Relaxed point defects in Sm2CuLiO2Se2 (P-4m2)

Each is one defect in a periodic cell, named by the atoms that it adds and removes. Nearby atoms may have rearranged, and its site needn't be the most stable one. Unless it was free, the lattice is the bulk crystal's, which may come from another functional.

Sm in place of one Se atom (Cu8Li8O16Se15Sm17, charge -1, atomic moments summing to 1.5 μB), loosely relaxed in r2SCAN:
64
Lattice="-7.9263 -7.9263 0 7.9263 -7.9263 0 0 -7.9263 8.7786" pbc="T T T"
O -0.003 -15.851 0.026
O -1.955 -13.872 0.047
O 1.946 -13.871 0.042
O -3.914 -11.88 0.014
O -0.002 -11.892 0.026
O 3.909 -11.889 0.011
O -4.018 -7.93 0.012
O 4.013 -7.938 0.015
Sm 0 -9.853 1.089
Sm -3.957 -5.946 1.128
Sm 3.948 -5.945 1.133
Sm 0 -2.037 1.09
Sm -3.963 -9.908 1.209
Sm 3.964 -9.911 1.209
Sm 0.002 -5.946 1.192
Sm 0 -13.871 1.26
Se -2.021 -15.884 2.812
Se 2.025 -15.857 2.83
Se -5.978 -11.891 2.801
Se -2.023 -11.859 2.814
Se 2.023 -11.885 2.829
Se 5.978 -11.892 2.798
Se -1.948 -7.924 2.797
Se 1.949 -7.925 2.799
Cu -1.956 -17.804 4.338
Cu 1.95 -17.795 4.33
Cu -1.956 -9.938 4.34
Cu 1.951 -9.946 4.331
Cu -1.899 -5.945 4.279
Cu 1.903 -5.944 4.278
Li 0 -19.803 4.38
Li -3.962 -15.788 4.352
Li 3.974 -15.786 4.356
Li -0.018 -15.646 4.367
Li -0.016 -12.095 4.37
Li -3.964 -11.952 4.356
Li 3.973 -11.955 4.358
Li 0.001 -7.94 4.377
Cu -1.873 -13.867 4.84
Cu 1.849 -13.871 4.809
Se -3.969 -9.904 5.828
Se 3.959 -9.903 5.829
Se -0.001 -17.789 5.861
Se -4.219 -13.873 5.915
Se 4.215 -13.871 5.913
Se -0.001 -9.949 5.861
Se -0.001 -5.947 5.902
Sm -0.005 -13.868 6.975
Sm -2.161 -15.955 7.534
Sm 2.17 -15.964 7.531
Sm -2.159 -11.792 7.534
Sm 2.167 -11.782 7.533
Sm -1.941 -19.849 7.635
Sm 1.939 -19.848 7.63
Sm -5.988 -15.822 7.632
Sm 5.984 -15.822 7.635
O 0.002 -15.794 8.568
O -1.993 -13.874 8.631
O 2.003 -13.874 8.622
O 0.002 -11.949 8.571
O -5.933 -17.822 8.768
O -1.994 -17.84 8.762
O 1.994 -17.849 8.768
O -1.995 -9.905 8.761

Sm in place of one Se atom (Cu8Li8O16Se15Sm17, charge -3), loosely relaxed in r2SCAN:
64
Lattice="-7.9263 -7.9263 0 7.9263 -7.9263 0 0 -7.9263 8.7786" pbc="T T T"
O -0.004 -15.844 0.043
O -3.914 -11.885 0.005
O -0.003 -11.9 0.045
O 3.9 -11.906 0.024
O -4.025 -7.913 0.022
O 4.01 -7.933 0.004
O -1.952 -13.873 0.078
O 1.936 -13.872 0.101
Sm -0.007 -9.837 1.08
Sm -3.93 -5.947 1.132
Sm 3.925 -5.945 1.125
Sm -0.007 -2.057 1.077
Sm -3.96 -9.91 1.182
Sm 3.965 -9.909 1.182
Sm -0.005 -5.947 1.174
Sm -0.014 -13.872 1.333
Se -2.019 -15.952 2.759
Se 2.011 -15.901 2.825
Se -5.945 -11.885 2.802
Se 5.955 -11.894 2.805
Se -2.024 -11.801 2.765
Se 2.016 -11.842 2.823
Se -1.972 -7.929 2.804
Se 1.984 -7.932 2.802
Li 0.013 -7.898 4.348
Cu -1.869 -5.946 4.3
Cu 1.951 -5.945 4.265
Li 0.011 -3.989 4.35
Li -3.884 -15.75 4.382
Li 3.938 -15.761 4.373
Li -0.08 -15.714 4.403
Li -3.893 -11.985 4.386
Li -0.068 -12.02 4.404
Li 3.939 -11.981 4.378
Cu -5.967 -9.902 4.351
Cu -1.963 -9.911 4.358
Cu 1.964 -9.91 4.351
Cu 5.964 -9.909 4.358
Cu 1.633 -13.87 4.594
Cu -1.748 -13.849 4.826
Se -3.966 -9.898 5.834
Se 3.963 -9.907 5.833
Se 0.003 -17.85 5.868
Se 4.234 -13.874 5.934
Se 0.006 -9.886 5.865
Se 0.024 -5.942 5.912
Se -4.238 -13.869 5.969
Sm 0.041 -13.88 6.878
Sm -2.142 -15.954 7.524
Sm 2.141 -15.95 7.52
Sm -2.147 -11.79 7.525
Sm 2.145 -11.795 7.519
Sm -1.933 -19.865 7.644
Sm 5.992 -15.807 7.643
Sm 1.934 -19.866 7.653
Sm -5.993 -15.805 7.652
O -0.005 -15.809 8.581
O -1.984 -13.873 8.628
O 2.003 -13.873 8.64
O -0.004 -11.939 8.572
O -1.991 -9.89 8.749
O -1.991 -17.854 8.751
O 1.987 -17.86 8.765
O -5.938 -17.811 8.765

Sm in place of one Se atom (Cu8Li8O16Se15Sm17, charge +2, atomic moments summing to 0.7 μB), loosely relaxed in r2SCAN:
64
Lattice="-7.9263 -7.9263 0 7.9263 -7.9263 0 0 -7.9263 8.7786" pbc="T T T"
O -0.003 -15.851 0.021
O -1.984 -13.871 0.024
O 1.982 -13.871 0.011
O -3.93 -11.872 0.031
O -0.003 -11.89 0.02
O 3.929 -11.873 0.032
O -5.933 -9.878 0.043
O -1.996 -9.935 0.033
O 1.993 -9.941 0.044
O 5.931 -9.885 0.033
O -3.997 -7.946 0.036
O 3.997 -7.947 0.034
Sm -0.003 -9.888 1.13
Sm -3.939 -5.946 1.115
Sm 3.924 -5.946 1.112
Sm -0.002 -2.001 1.129
Sm -0.001 -13.871 1.235
Sm -3.959 -9.912 1.255
Sm 3.967 -9.91 1.254
Sm -0.009 -5.948 1.298
Se -2 -15.873 2.836
Se 1.994 -15.85 2.842
Se -5.977 -11.936 2.827
Se -1.998 -11.87 2.838
Se 1.992 -11.885 2.843
Se 5.977 -11.933 2.825
Se -1.949 -7.883 2.825
Se 1.95 -7.881 2.826
Li -0.009 -15.882 4.282
Li -3.944 -15.813 4.345
Li 3.945 -15.811 4.349
Li -3.944 -11.927 4.346
Li -0.009 -11.86 4.288
Cu -5.973 -9.903 4.329
Cu -1.958 -9.909 4.348
Cu 1.954 -9.911 4.335
Cu 5.969 -9.907 4.345
Li 0.001 -19.815 4.403
Cu -5.921 -13.873 4.437
Cu -1.644 -13.871 4.432
Cu 1.634 -13.869 4.41
Cu 5.91 -13.871 4.416
Li 3.945 -11.928 4.35
Li 0.002 -7.928 4.402
Se -3.971 -9.906 5.835
Se 3.958 -9.902 5.836
Se 0.002 -17.799 5.883
Se -3.847 -13.87 5.862
Se 3.856 -13.87 5.874
Se 0.002 -9.939 5.886
Se -0.003 -5.947 5.923
Sm 0.013 -13.869 7.011
Sm -1.947 -19.843 7.64
Sm 1.949 -19.84 7.642
Sm -2.171 -16.027 7.579
Sm 2.172 -16.045 7.585
Sm -5.976 -15.829 7.645
Sm 5.978 -15.827 7.643
Sm -2.167 -11.72 7.578
Sm 2.168 -11.703 7.583
O -0.001 -15.762 8.527
O 1.915 -13.874 8.532
O -0.001 -11.983 8.533
O -1.913 -13.874 8.561

Sm in place of one Se atom (Cu8Li8O16Se15Sm17, charge +4, atomic moments summing to 0.4 μB), loosely relaxed in r2SCAN:
64
Lattice="-7.9263 -7.9263 0 7.9263 -7.9263 0 0 -7.9263 8.7786" pbc="T T T"
O -0.003 -15.864 0.025
O -1.985 -13.871 0.015
O 1.984 -13.87 0.011
O -3.922 -11.859 0.04
O -0.002 -11.879 0.024
O 3.92 -11.862 0.044
O -1.998 -9.931 0.05
O 5.927 -9.887 0.049
O -4.008 -7.954 0.047
O 4.005 -7.956 0.045
O -5.926 -9.877 0.057
O 2.001 -9.941 0.058
Sm 0 -9.884 1.133
Sm -3.947 -5.945 1.113
Sm 3.938 -5.943 1.102
Sm -0.001 -2.006 1.131
Sm -0.004 -13.871 1.203
Sm -3.959 -9.908 1.282
Sm 3.969 -9.91 1.283
Sm -0.025 -5.945 1.443
Se -5.994 -11.933 2.807
Se 5.985 -11.926 2.813
Se -1.942 -7.891 2.813
Se 1.935 -7.884 2.808
Se -1.991 -15.834 2.868
Se 1.984 -15.825 2.872
Se -1.994 -11.907 2.868
Se 1.988 -11.919 2.873
Cu -1.945 -17.819 4.337
Li -0.007 -15.819 4.302
Cu -2.071 -13.87 4.338
Cu 2.077 -13.872 4.339
Li -4.002 -11.917 4.347
Li -0.006 -11.924 4.3
Cu -5.99 -9.894 4.324
Cu -1.945 -9.923 4.338
Cu 1.94 -9.923 4.326
Li 3.926 -7.898 4.346
Li 0 -19.791 4.418
Cu -5.963 -13.871 4.416
Li 3.995 -11.909 4.358
Li 0.001 -7.953 4.417
Li -3.933 -7.906 4.354
Cu -1.979 -5.945 4.386
Se -3.972 -9.914 5.815
Se 3.957 -9.897 5.819
Se -0.001 -17.751 5.879
Se -3.936 -13.871 5.896
Se 3.942 -13.873 5.901
Se 0.002 -9.992 5.877
Se -0.006 -5.946 5.914
Sm 0.023 -13.866 7.212
Sm -1.937 -19.844 7.635
Sm 1.939 -19.846 7.635
Sm -2.232 -16.074 7.577
Sm 2.238 -16.104 7.573
Sm -5.988 -15.822 7.639
Sm 5.989 -15.827 7.636
Sm -2.227 -11.672 7.576
Sm 2.232 -11.643 7.57
O 1.919 -13.873 8.431
O 0.004 -15.737 8.467
O -1.905 -13.873 8.48
O 0.004 -12.004 8.474

Sm in place of one Se atom (Cu8Li8O16Se15Sm17, charge -2, atomic moments summing to 1.9 μB), loosely relaxed in r2SCAN:
64
Lattice="-7.9263 -7.9263 0 7.9263 -7.9263 0 0 -7.9263 8.7786" pbc="T T T"
O -0.003 -15.839 0.018
O -1.953 -13.872 0.047
O 1.947 -13.871 0.04
O -0.003 -11.903 0.017
Sm -0.001 -9.868 1.089
Sm -3.952 -5.945 1.11
Sm 3.947 -5.946 1.123
Sm -0.001 -2.02 1.092
Sm -3.966 -9.911 1.186
Sm 3.962 -9.908 1.187
Sm 0.002 -5.945 1.209
Sm 0.002 -13.87 1.256
Se -1.997 -15.92 2.783
Se 2.001 -15.912 2.779
Se -5.959 -11.897 2.792
Se 5.958 -11.896 2.79
Se -1.998 -11.822 2.783
Se 2.001 -11.825 2.777
Se -1.968 -7.925 2.789
Se 1.967 -7.922 2.792
Cu -1.949 -17.814 4.344
Cu 1.942 -17.808 4.338
Cu -1.949 -9.93 4.347
Cu 1.943 -9.934 4.342
Li 0 -7.91 4.347
Cu -1.91 -5.946 4.258
Cu 1.906 -5.946 4.268
Li 0 -3.982 4.348
Li -3.909 -15.78 4.351
Li 3.909 -15.78 4.352
Li 0.002 -15.663 4.435
Li 0.005 -12.077 4.435
Li -3.912 -11.96 4.354
Li 3.909 -11.962 4.356
Cu -1.865 -13.862 4.981
Cu 1.868 -13.87 5.01
Se -3.971 -9.904 5.826
Se 3.958 -9.904 5.826
Se -0.003 -17.888 5.867
Se -4.231 -13.874 5.914
Se 4.233 -13.874 5.916
Se -0.003 -9.852 5.868
Se -0.004 -5.947 5.89
Sm -0.002 -13.867 7.013
Sm -2.149 -15.968 7.526
Sm 2.144 -15.965 7.526
Sm -2.145 -11.779 7.526
Sm 2.141 -11.781 7.526
Sm -1.936 -19.853 7.62
Sm 1.936 -19.85 7.62
Sm -5.991 -15.819 7.62
Sm 5.99 -15.818 7.62
O -0.004 -15.816 8.582
O -1.994 -13.874 8.634
O 1.999 -13.873 8.639
O -0.004 -11.925 8.586
O -1.993 -17.853 8.748
O 1.99 -17.857 8.748
O -1.991 -9.893 8.747
O 1.989 -9.887 8.748
O -3.914 -19.815 8.771
O 3.912 -19.815 8.775
O -4.016 -15.856 8.777
O 4.013 -15.856 8.772

Sm in place of one Li atom (Cu8Li7O16Se16Sm17, charge +2), loosely relaxed in r2SCAN:
64
Lattice="-7.9263 -7.9263 0 7.9263 -7.9263 0 0 -7.9263 8.7786" pbc="T T T"
O -0.001 -15.85 0.03
O -5.936 -9.905 0.002
O 5.939 -9.905 0.002
O -3.979 -7.924 0.01
O 3.978 -7.926 0.021
O -5.935 -5.947 0.001
O 5.94 -5.945 0.002
Sm 0.003 -13.813 1.094
Sm -3.938 -9.919 1.149
Sm 0.004 -9.887 1.146
Sm 0.004 -5.961 1.148
Sm 0.002 -2.036 1.093
Sm 3.945 -9.926 1.155
Sm -3.939 -5.929 1.151
Sm 3.945 -5.926 1.153
Se -2.167 -15.85 2.82
Se 2.16 -15.853 2.813
Se -5.939 -11.897 2.846
Se -1.988 -11.881 2.847
Se 1.984 -11.881 2.848
Se 5.937 -11.894 2.848
Se -1.974 -7.922 2.853
Se 1.969 -7.925 2.856
Li -0.003 -11.789 4.321
Li 0 -4.064 4.318
Sm 0.005 -15.852 4.388
Cu -2.112 -13.735 4.401
Cu 2.099 -13.73 4.398
Li -3.964 -11.889 4.388
Li 3.962 -11.888 4.388
Cu -5.823 -10.041 4.389
Cu 5.822 -10.046 4.41
Cu -1.979 -9.896 4.389
Cu 1.967 -9.896 4.397
Li -3.871 -7.925 4.446
Li -0.003 -7.925 4.385
Li 3.866 -7.926 4.449
Cu -1.978 -5.952 4.391
Cu 1.967 -5.956 4.395
Se -0.004 -18.027 5.948
Se -3.98 -13.867 5.922
Se 3.965 -13.87 5.92
Se -3.96 -9.909 5.92
Se -0.008 -9.895 5.912
Se 3.948 -9.911 5.922
Se -0.005 -5.956 5.913
Se -0.009 -13.678 5.954
Sm -1.995 -19.837 7.622
Sm 2.004 -19.839 7.621
Sm -5.959 -15.853 7.624
Sm 5.964 -15.851 7.628
Sm -1.995 -11.866 7.623
Sm 2.001 -11.865 7.622
Sm -2.034 -15.852 7.684
Sm 2.047 -15.853 7.685
O 0.002 -15.851 8.734
O 0.002 -19.8 8.754
O -1.976 -17.842 8.767
O 1.983 -17.843 8.771
O -1.977 -13.862 8.769
O 1.983 -13.862 8.77
O -3.963 -11.889 8.775
O 0.001 -11.902 8.755
O 3.963 -11.887 8.774

Sm in place of one Li atom (Cu8Li7O16Se16Sm17, charge +1, atomic moments summing to 0.5 μB), loosely relaxed in r2SCAN:
64
Lattice="-7.9263 -7.9263 0 7.9263 -7.9263 0 0 -7.9263 8.7786" pbc="T T T"
O -1.977 -13.883 0.017
O 3.953 -11.882 0.015
O 5.944 -9.889 0.017
O 3.988 -7.924 0.016
O 3.959 -3.968 0.006
Sm 0.027 -13.848 1.095
Sm -3.946 -9.905 1.128
Sm 0.002 -9.889 1.141
Sm 0.002 -5.958 1.144
Sm -3.953 -5.95 1.138
Sm 0.026 -1.998 1.095
Sm 3.951 -9.907 1.163
Sm 3.954 -5.94 1.161
Se 2.14 -15.888 2.589
Se -1.992 -11.885 2.816
Se 5.935 -11.887 2.818
Se -2.009 -7.925 2.849
Se -2.067 -15.848 2.861
Se -5.95 -11.876 2.874
Se 1.971 -11.945 2.901
Se 1.965 -7.934 2.86
Li -0.053 -11.792 4.326
Cu -1.992 -9.887 4.347
Cu -1.987 -5.958 4.343
Li -0.044 -4.062 4.316
Sm 0.236 -15.838 4.408
Li 3.843 -15.84 4.441
Cu -2.063 -13.795 4.376
Li -3.919 -11.906 4.368
Li 4.009 -11.877 4.373
Cu 5.868 -9.976 4.374
Cu 1.963 -9.923 4.392
Li -0.021 -7.925 4.367
Li 3.899 -7.926 4.421
Cu 1.963 -5.942 4.39
Cu -5.885 -10.264 4.688
Cu 2.032 -13.519 4.764
Se -3.978 -13.867 5.897
Se -3.896 -9.941 5.937
Se -0.024 -9.884 5.891
Se 3.954 -9.908 5.896
Se -0.018 -5.959 5.89
Se -0.102 -18.048 5.968
Se 4.054 -13.824 5.953
Se -0.132 -13.64 5.989
Sm -1.992 -19.845 7.634
Sm 2.005 -19.826 7.617
Sm -5.945 -15.852 7.578
Sm -2.01 -15.845 7.642
Sm 2.036 -15.846 7.64
Sm 5.955 -15.85 7.611
Sm -1.998 -11.856 7.642
Sm 2 -11.877 7.618
O -3.962 -15.85 8.728
O -0.001 -15.849 8.735
O -5.932 -13.87 8.728
O 1.994 -9.909 8.722
O 0.002 -7.923 8.747
O 0.011 -19.811 8.767
O -1.972 -17.836 8.759
O 1.985 -17.844 8.775
O -1.98 -13.863 8.773
O 1.985 -13.856 8.777
O 0.006 -11.889 8.77

Sm in place of one Cu atom (Cu7Li8O16Se16Sm17, charge +2), loosely relaxed in r2SCAN:
64
Lattice="-7.9263 -7.9263 0 7.9263 -7.9263 0 0 -7.9263 8.7786" pbc="T T T"
O 1.979 -13.87 0.003
O 3.954 -11.881 -0.001
O -5.946 -9.9 0.006
O 1.98 -9.915 0.006
O -3.973 -7.933 0
Sm -0.049 -13.872 1.085
Sm -0.014 -9.883 1.15
Sm -3.922 -5.944 1.083
Sm -0.013 -2.005 1.15
Sm -3.951 -9.931 1.151
Sm 3.976 -9.884 1.15
Sm 0.007 -5.944 1.166
Sm 3.957 -5.944 1.162
Se 1.98 -16.043 2.82
Se -1.997 -15.869 2.83
Se -1.996 -11.873 2.831
Se 5.958 -11.874 2.832
Se 1.98 -11.697 2.823
Se -1.968 -7.943 2.831
Se -5.945 -11.879 2.883
Se 1.981 -7.94 2.887
Cu -2.041 -13.87 4.273
Cu -1.931 -5.944 4.272
Li -0.17 -16.014 4.392
Cu -5.949 -13.871 4.397
Sm 1.978 -13.87 4.354
Li -3.963 -11.888 4.387
Li -0.17 -11.723 4.392
Li 4.135 -11.726 4.393
Cu -1.986 -9.907 4.387
Cu 5.942 -9.907 4.385
Li -3.795 -8.089 4.39
Li -0.002 -7.926 4.387
Li 3.964 -7.927 4.388
Li -0.001 -3.962 4.387
Cu 1.977 -17.884 4.522
Cu 1.978 -9.856 4.525
Se -0.026 -17.845 5.937
Se -3.95 -13.869 5.891
Se -3.945 -9.921 5.937
Se -0.028 -9.892 5.937
Se 3.985 -9.891 5.938
Se -0.017 -5.943 5.889
Se -0.176 -13.869 5.959
Se 4.136 -13.869 5.959
Sm -1.959 -19.795 7.621
Sm 1.982 -19.821 7.609
Sm -2.003 -15.864 7.623
Sm 5.968 -15.873 7.62
Sm -5.944 -15.845 7.61
Sm -2.001 -11.876 7.623
Sm 1.984 -15.892 7.687
Sm 1.984 -11.849 7.688
O 0.005 -19.809 8.776
O -1.982 -17.831 8.777
O -0.008 -15.844 8.771
O 3.969 -15.846 8.774
O -1.973 -13.87 8.766
O 1.982 -13.871 8.776
O 5.94 -13.871 8.754
O -0.008 -11.897 8.772
O 3.969 -11.896 8.774
O -1.982 -9.91 8.777
O 0.005 -7.932 8.774

Sm in place of one Cu atom (Cu7Li8O16Se16Sm17, charge +1, atomic moments summing to 0.5 μB), loosely relaxed in r2SCAN:
64
Lattice="-7.9263 -7.9263 0 7.9263 -7.9263 0 0 -7.9263 8.7786" pbc="T T T"
O 1.962 -13.87 0.031
O 0.002 -11.888 0.005
O 3.953 -11.877 0.002
O -7.924 -7.926 0.003
O -3.973 -7.936 0.001
O 3.963 -7.917 0.001
O -1.96 -5.944 0.008
O 1.983 -5.944 0.007
O 5.94 -5.944 0.001
O 3.963 -3.971 0
Sm -0.054 -13.871 1.124
Sm -3.961 -9.925 1.147
Sm -0.012 -9.88 1.147
Sm 3.966 -9.889 1.15
Sm -3.943 -5.944 1.133
Sm -0.012 -2.008 1.146
Sm 0.007 -5.943 1.178
Sm 3.954 -5.944 1.179
Se 1.929 -16.135 2.829
Se -2.005 -15.865 2.837
Se -2.003 -11.872 2.837
Se 5.989 -11.829 2.809
Se 1.93 -11.608 2.83
Se -1.937 -7.984 2.809
Se -5.942 -11.896 2.893
Se 1.983 -7.919 2.892
Cu -2.075 -5.944 4.204
Cu -1.988 -13.869 4.278
Sm 2.121 -13.872 4.283
Li 4.134 -11.711 4.33
Li -3.792 -8.105 4.329
Cu -1.975 -17.825 4.396
Li -0.133 -16.012 4.383
Li -3.961 -15.843 4.394
Cu -5.959 -13.871 4.425
Li -3.961 -11.899 4.394
Li 7.913 -11.895 4.387
Li -0.133 -11.73 4.384
Cu -1.975 -9.916 4.396
Li -0.014 -7.919 4.388
Cu 1.965 -17.915 4.547
Cu 1.964 -9.827 4.547
Se -3.953 -13.871 5.908
Se -0.116 -13.871 5.91
Se -3.937 -9.922 5.935
Se 3.989 -9.894 5.934
Se -0.055 -5.943 5.874
Se -0.04 -17.857 5.956
Se 4.14 -13.87 6.027
Se -0.041 -9.884 5.957
Sm -1.961 -19.801 7.626
Sm 1.982 -19.831 7.62
Sm 5.966 -15.865 7.624
Sm -5.944 -15.834 7.618
Sm -1.997 -15.841 7.624
Sm -1.999 -11.897 7.625
Sm 1.984 -15.872 7.656
Sm 1.984 -11.868 7.656
O -1.985 -17.826 8.77
O 1.98 -17.831 8.762
O 0.002 -15.836 8.766
O 0.002 -11.904 8.765
O -1.985 -9.913 8.769
O 1.98 -9.909 8.76

Cu in place of one O atom (Cu9Li8O15Se16Sm16, charge +1), relaxed in r2SCAN:
64
Lattice="-7.9263 -7.9263 0 7.9263 -7.9263 0 0 -7.9263 8.7786" pbc="T T T"
O -1.925 -13.907 0.003
O 1.941 -13.844 0.033
O -4.005 -7.926 0.009
O 1.941 -2.008 0.035
O -1.925 -1.946 0.004
Cu 7.035 -7.927 0.765
Sm 3.988 -9.88 1.122
Sm 0.005 -9.845 1.147
Sm 0.006 -6.008 1.15
Sm 3.988 -5.972 1.122
Sm -3.96 -9.914 1.159
Sm -3.961 -5.94 1.16
Sm 0.085 -13.555 1.333
Sm 0.085 -2.297 1.334
Se 1.961 -15.852 2.847
Se -2.031 -15.855 2.918
Se -5.914 -11.955 2.9
Se -1.976 -11.856 2.885
Se 5.95 -11.929 2.887
Se 2.01 -11.824 2.898
Se -1.978 -7.925 2.865
Se 1.981 -7.924 2.856
Cu 1.954 -13.869 4.348
Cu -5.972 -9.909 4.349
Li -3.993 -7.926 4.337
Li 0 -15.853 4.384
Cu -1.985 -13.834 4.4
Li -3.953 -11.919 4.4
Li 3.972 -11.861 4.399
Li 0.01 -11.838 4.429
Cu -1.97 -9.885 4.407
Cu 5.941 -9.949 4.402
Li 0.015 -7.926 4.378
Li 3.91 -7.927 4.427
Cu -1.97 -5.969 4.411
Li 0.011 -4.015 4.43
Cu 1.965 -9.861 4.452
Cu 1.966 -5.992 4.454
Se -0.002 -17.844 5.885
Se -3.969 -13.88 5.927
Se -0.002 -13.859 5.884
Se 3.943 -13.851 5.87
Se -3.981 -9.924 5.871
Se 3.955 -9.9 5.928
Se -0.012 -9.869 5.955
Se -0.01 -5.982 5.955
Sm 5.769 -15.853 7.302
Sm -1.974 -19.825 7.621
Sm 2.001 -19.795 7.598
Sm -2.028 -15.852 7.596
Sm 1.961 -15.851 7.564
Sm -1.973 -11.88 7.622
Sm 2 -11.908 7.599
Sm -6.024 -15.852 7.719
O -0.015 -15.852 8.727
O 3.971 -15.852 8.688
O 3.97 -19.8 8.773
O 0.012 -19.731 8.751
O -1.996 -17.823 8.774
O 1.995 -17.81 8.754
O -1.995 -13.882 8.775
O 1.995 -13.894 8.755
O 0.012 -11.973 8.752
O 3.97 -11.904 8.773

Cu in place of one O atom (Cu9Li8O15Se16Sm16, charge +3), loosely relaxed in r2SCAN:
64
Lattice="-7.9263 -7.9263 0 7.9263 -7.9263 0 0 -7.9263 8.7786" pbc="T T T"
O 0.01 -11.878 0.025
O -6.023 -9.814 0.003
O 6.125 -9.676 0.004
O 6.124 -6.179 0.002
O -6.026 -6.039 0
O 0.011 -3.972 0.026
Cu 6.115 -7.928 0.961
Sm -3.93 -9.9 1.123
Sm -3.932 -5.951 1.121
Sm 3.924 -5.925 1.149
Sm -0.003 -9.869 1.161
Sm 3.924 -9.927 1.151
Sm -0.003 -5.983 1.159
Sm 0.088 -13.653 1.343
Sm 0.092 -2.198 1.344
Se 1.925 -15.853 2.789
Se -2.002 -7.925 2.842
Se 2.007 -7.926 2.845
Se -5.93 -11.94 2.872
Se -1.976 -11.888 2.868
Se 5.952 -11.89 2.869
Se 1.993 -11.847 2.871
Se -1.942 -15.853 3.18
Cu 1.954 -13.864 4.314
Cu -5.971 -9.916 4.313
Li -4.031 -7.926 4.287
Li 0.011 -7.926 4.328
Li -3.959 -11.906 4.378
Li 3.966 -11.871 4.377
Li 0.013 -11.835 4.421
Cu -1.981 -9.891 4.376
Cu 1.965 -9.871 4.423
Li 3.896 -7.926 4.435
Cu -1.983 -5.961 4.376
Cu 1.963 -5.984 4.427
Li 0.014 -4.018 4.421
Cu -1.951 -17.936 4.504
Li 0.114 -15.854 4.494
Cu -1.951 -13.77 4.504
Se 0.054 -17.883 5.933
Se 3.931 -13.865 5.852
Se -3.983 -13.848 5.931
Se 0.054 -13.823 5.932
Se -3.993 -9.91 5.852
Se 3.945 -9.927 5.931
Se -0.015 -9.846 5.936
Se -0.021 -6.005 5.937
Sm 5.744 -15.856 7.129
Sm -5.764 -15.853 7.491
Sm -1.934 -19.834 7.629
Sm 1.985 -19.825 7.611
Sm -1.931 -15.853 7.584
Sm 1.982 -15.853 7.613
Sm -1.932 -11.87 7.628
Sm 1.985 -11.879 7.612
O -1.966 -17.846 8.746
O -3.926 -15.852 8.735
O 4.017 -15.852 8.738
O -1.967 -13.859 8.744
O 1.996 -17.838 8.773
O 0.014 -15.852 8.76
O 1.996 -13.867 8.773
O -3.931 -11.861 8.76
O 3.994 -11.916 8.761

Cu in place of one O atom (Cu9Li8O15Se16Sm16, charge -1), relaxed in r2SCAN:
64
Lattice="-7.9263 -7.9263 0 7.9263 -7.9263 0 0 -7.9263 8.7786" pbc="T T T"
O -2.007 -9.881 0.004
O 1.961 -9.873 0.022
O -4.017 -7.862 0.009
O -0.009 -7.917 0.01
O -1.949 -5.943 0.048
O -4.006 -4.018 0.009
O -0.008 -3.97 0.009
O -2.003 -2.004 0
O 1.959 -2.016 0.02
Sm -0.025 -13.87 1.148
Sm -3.992 -9.863 1.15
Sm 3.939 -9.947 1.149
Sm -0.013 -9.914 1.161
Sm 0.022 -5.943 1.184
Sm 3.976 -5.943 1.153
Sm -0.013 -1.972 1.16
Sm -3.671 -5.937 1.564
Se -1.978 -15.819 2.845
Se 1.997 -15.843 2.839
Se -1.979 -11.925 2.846
Se 1.997 -11.894 2.839
Se -5.948 -11.891 2.878
Se 5.97 -11.804 2.908
Se -1.956 -7.999 2.904
Se 1.98 -7.919 2.877
Cu -1.9 -5.94 4.346
Li 0.014 -19.804 4.412
Cu -2.004 -17.755 4.389
Cu 1.975 -17.795 4.372
Li -3.966 -15.826 4.384
Li 0.018 -15.824 4.362
Cu -5.963 -13.867 4.41
Cu -2.018 -13.872 4.435
Cu 2.007 -13.869 4.374
Li -3.967 -11.913 4.386
Li 0.017 -11.918 4.359
Li 3.95 -11.845 4.395
Cu -2.007 -9.98 4.381
Cu 1.975 -9.943 4.37
Li -3.975 -7.964 4.394
Li 0.012 -7.933 4.406
Se -0.03 -17.793 5.902
Se -3.974 -13.871 5.93
Se 0.016 -13.87 5.912
Se 3.987 -13.867 5.867
Se -3.966 -9.92 5.919
Se -0.033 -9.945 5.894
Se 3.959 -9.891 5.919
Se -0.013 -5.944 5.905
Sm 1.931 -19.641 7.426
Sm -6.003 -16.044 7.405
Sm -1.992 -19.799 7.617
Sm 5.935 -15.865 7.615
Sm -2.031 -15.817 7.647
Sm 1.967 -15.844 7.621
Sm -2.027 -11.922 7.643
Sm 1.967 -11.898 7.619
O -0.018 -19.794 8.747
Cu -5.586 -13.891 8.719
O 5.915 -13.869 8.722
O -0.017 -7.946 8.745
O 3.952 -15.857 8.773
O 1.988 -13.87 8.776
O 3.951 -11.881 8.774
